Relaxed structures: P63/mmc CuScO2(11-20) on P4/nmm SrHCl(001)

1 cell of CuScO2(11-20) on 4 of SrHCl(001), with [1-100] along [110]; the film is strained by +3.8% and +1.5% in the plane and −1.6% along its normal. The learned potential PET-MAD placed the film on the substrate, for up to three pairs of terminations. DFT then relaxed up to 6 Å on each side of the interface, with the rest of the substrate held and the rest of the film rigid, and the same atoms of each slab alone.

The interface (24 Cl, 24 Cu, 24 H, 48 O, 24 Sc and 24 Sr atoms), relaxed in r2SCAN+rVV10:
168
Lattice="4.0846 4.0846 0 -8.1691 8.1691 0 0 0 51.2" pbc="T T F"
Cl -2.04 4.09 6.532
Cl 2.045 4.09 6.532
Cl -6.124 8.174 6.532
Cl -2.04 8.174 6.532
Sr 0.003 2.046 7.646
Sr -4.081 6.13 7.646
Sr 0.003 6.13 7.646
Sr -4.081 10.215 7.646
H -2.044 2.044 9.049
H 2.04 2.044 9.049
H -6.129 6.129 9.049
H -2.044 6.129 9.049
H 0.001 0.001 9.05
H -4.084 4.086 9.05
H 0.001 4.086 9.05
H -4.084 8.17 9.05
Sr -2.043 4.087 10.445
Sr 2.041 4.087 10.445
Sr -6.128 8.171 10.445
Sr -2.043 8.171 10.445
Cl 0 2.042 11.497
Cl -4.085 6.127 11.497
Cl 0 6.127 11.497
Cl -4.085 10.211 11.497
Cl -2.042 4.085 13.553
Cl 2.042 4.085 13.553
Cl -6.127 8.169 13.553
Cl -2.042 8.169 13.553
Sr 0 2.042 14.588
Sr -4.085 6.127 14.588
Sr 0 6.127 14.588
Sr -4.085 10.211 14.588
H 0 0 15.996
H -2.042 2.042 15.996
H 2.042 2.042 15.996
H -4.085 4.085 15.996
H 0 4.085 15.996
H -6.127 6.127 15.996
H -2.042 6.127 15.996
H -4.085 8.169 15.996
Sr -2.042 4.085 17.404
Sr 2.042 4.085 17.404
Sr -6.127 8.169 17.404
Sr -2.042 8.169 17.404
Cl 0 2.042 18.439
Cl -4.085 6.127 18.439
Cl 0 6.127 18.439
Cl -4.085 10.211 18.439
Cl -2.042 4.085 20.495
Cl 2.042 4.085 20.495
Cl -6.127 8.169 20.495
Cl -2.042 8.169 20.495
Sr 0.011 2.059 21.503
Sr -4.101 6.115 21.503
Sr 0.027 6.155 21.54
Sr -4.114 10.184 21.539
H 2.007 2.04 22.903
H -1.978 2.064 22.917
H -4.083 4.119 22.903
H 0.064 4.131 22.926
H 4.034 4.082 22.937
H -2.041 6.176 22.937
H -4.107 8.104 22.916
H -2.09 10.147 22.925
Sr -1.989 4.146 24.197
Sr -6.189 8.115 24.196
Sr 2.099 4.14 24.484
Sr -2.099 8.112 24.483
Cl 0.08 2.139 25.198
Cl -4.184 6.046 25.198
Cl 0.19 6.316 25.29
Cl -4.275 10.02 25.289
O 2.943 4.478 27.467
O -2.44 7.264 27.469
Sc -0.497 2.358 27.687
O -0.177 4.353 27.661
Cu -1.332 5.789 27.701
Sc -4.405 6.619 27.687
O -2.315 10.384 27.661
Cu -3.751 11.539 27.699
Sc 1.46 4.489 28.923
Sc -2.451 8.748 28.924
O 0.933 2.364 29.08
O -1.961 2.46 29.075
Cu -3.13 3.877 29.149
O -4.411 5.189 29.08
O -4.507 8.083 29.075
Cu -5.924 9.252 29.148
O 0.117 4.535 30.639
O 2.967 4.463 30.603
Cu -1.165 5.878 30.59
O -2.425 7.239 30.603
O -2.497 10.089 30.64
Cu -3.841 11.372 30.592
Sc -0.508 2.457 30.686
Sc -4.504 6.63 30.686
O 0.946 2.42 32.196
O -1.902 2.52 32.212
Cu -3.173 3.859 32.196
Sc 1.573 4.506 32.167
O -4.467 5.177 32.197
O -4.567 8.024 32.212
Sc -2.468 8.633 32.167
Cu -5.907 9.294 32.196
Sc -0.454 2.489 33.771
O 3.007 4.489 33.77
O 0.166 4.576 33.772
Cu -1.137 5.894 33.771
Sc -4.537 6.578 33.771
O -2.45 7.202 33.772
O -2.542 10.038 33.772
Cu -3.85 11.351 33.77
O 0.965 2.446 35.351
O -1.876 2.533 35.353
Cu -3.179 3.852 35.352
Sc 1.589 4.532 35.352
O -4.492 5.16 35.353
O -4.584 7.996 35.353
Sc -2.495 8.62 35.352
Cu -5.892 9.309 35.351
Sc -0.454 2.489 36.933
O 3.007 4.489 36.932
O 0.166 4.576 36.934
Cu -1.137 5.894 36.933
Sc -4.537 6.578 36.934
O -2.45 7.202 36.934
O -2.542 10.038 36.934
Cu -3.85 11.351 36.932
O 0.965 2.446 38.514
O -1.876 2.533 38.515
Cu -3.179 3.852 38.514
Sc 1.589 4.532 38.514
O -4.492 5.16 38.515
O -4.584 7.996 38.515
Sc -2.495 8.62 38.515
Cu -5.892 9.309 38.513
Sc -0.454 2.489 40.095
O 3.007 4.489 40.095
O 0.166 4.576 40.096
Cu -1.137 5.894 40.096
Sc -4.537 6.578 40.096
O -2.45 7.202 40.096
O -2.542 10.038 40.096
Cu -3.85 11.351 40.094
Sc 1.587 4.531 41.601
Sc -2.496 8.62 41.602
O -1.871 2.526 41.66
O 0.961 2.455 41.659
Cu -3.2 3.83 41.685
O -4.504 5.162 41.659
O -4.574 7.994 41.659
Cu -5.875 9.324 41.682
Cu -1.08 5.95 43.148
O 3.018 4.479 43.222
O 0.153 4.585 43.224
O -2.444 7.186 43.224
O -2.549 10.053 43.226
Cu -3.913 11.287 43.15
Sc -0.455 2.488 43.361
Sc -4.537 6.575 43.362
Cu -3.331 3.699 44.565
Sc 1.587 4.53 44.608
Sc -2.496 8.618 44.609
Cu -5.741 9.457 44.566
O -2.031 2.414 44.71
O 1.119 2.564 44.712
O -4.614 5.002 44.713
O -4.462 8.15 44.713

The strained slab of P63/mmc CuScO2(11-20) alone (24 Cu, 48 O and 24 Sc atoms), relaxed in r2SCAN+rVV10:
96
Lattice="4.0846 4.0846 0 -8.1691 8.1691 0 0 0 30.24" pbc="T T F"
O 0.005 4.455 6.552
O 3.163 4.613 6.552
O -2.578 7.041 6.552
O -2.42 10.199 6.551
Sc -0.458 2.492 6.66
Cu -1.3 5.735 6.674
Sc -4.542 6.578 6.66
Cu -3.697 11.506 6.673
Sc 1.584 4.534 7.891
Sc -2.499 8.62 7.891
O 0.976 2.436 8.046
O -1.893 2.547 8.046
O -4.486 5.143 8.046
O -4.598 8.012 8.046
Cu -3.121 3.913 8.127
Cu -5.967 9.236 8.128
O 3.006 4.499 9.597
O 0.163 4.57 9.596
Cu -1.164 5.87 9.568
O -2.463 7.198 9.596
O -2.534 10.043 9.597
Cu -3.832 11.372 9.569
Sc -0.458 2.492 9.665
Sc -4.54 6.577 9.666
Sc 1.584 4.534 11.145
Sc -2.498 8.621 11.145
O 0.966 2.441 11.181
O -1.881 2.542 11.183
Cu -3.173 3.861 11.179
O -4.49 5.154 11.182
O -4.59 8.001 11.182
Cu -5.911 9.291 11.177
O 3.005 4.489 12.75
Cu -3.852 11.351 12.75
Sc -0.456 2.49 12.75
O 0.164 4.576 12.751
Cu -1.138 5.895 12.751
Sc -4.539 6.578 12.751
O -2.452 7.203 12.751
O -2.544 10.039 12.751
O 0.963 2.447 14.331
O -1.878 2.534 14.332
Cu -3.181 3.852 14.332
Sc 1.587 4.532 14.332
O -4.494 5.16 14.332
O -4.586 7.997 14.332
Sc -2.496 8.62 14.332
Cu -5.894 9.309 14.331
Sc -0.456 2.49 15.913
O 3.005 4.489 15.912
O 0.164 4.576 15.914
Cu -1.138 5.895 15.913
Sc -4.539 6.578 15.913
O -2.452 7.203 15.914
O -2.544 10.039 15.913
Cu -3.852 11.351 15.912
O 0.963 2.447 17.493
O -1.878 2.534 17.495
Cu -3.181 3.852 17.494
Sc 1.587 4.532 17.494
O -4.494 5.16 17.495
O -4.586 7.997 17.494
Sc -2.496 8.62 17.494
Cu -5.894 9.309 17.493
Sc -0.456 2.49 19.075
O 3.005 4.489 19.074
O 0.164 4.576 19.076
Cu -1.138 5.895 19.075
Sc -4.539 6.578 19.075
O -2.452 7.203 19.076
O -2.544 10.039 19.075
Cu -3.852 11.351 19.074
O -1.873 2.527 20.639
O 0.959 2.455 20.638
Sc 1.586 4.532 20.58
O -4.506 5.163 20.639
O -4.576 7.994 20.639
Sc -2.498 8.62 20.582
Cu -3.202 3.831 20.665
Cu -5.877 9.325 20.661
Cu -1.082 5.951 22.128
Cu -3.914 11.287 22.13
O 3.017 4.479 22.202
O 0.152 4.586 22.204
O -2.446 7.187 22.203
O -2.551 10.053 22.206
Sc -0.457 2.489 22.34
Sc -4.539 6.576 22.341
Cu -3.333 3.699 23.544
Cu -5.742 9.457 23.546
Sc 1.585 4.53 23.588
Sc -2.498 8.619 23.588
O -2.033 2.414 23.689
O 1.117 2.564 23.691
O -4.616 5.002 23.692
O -4.464 8.15 23.692
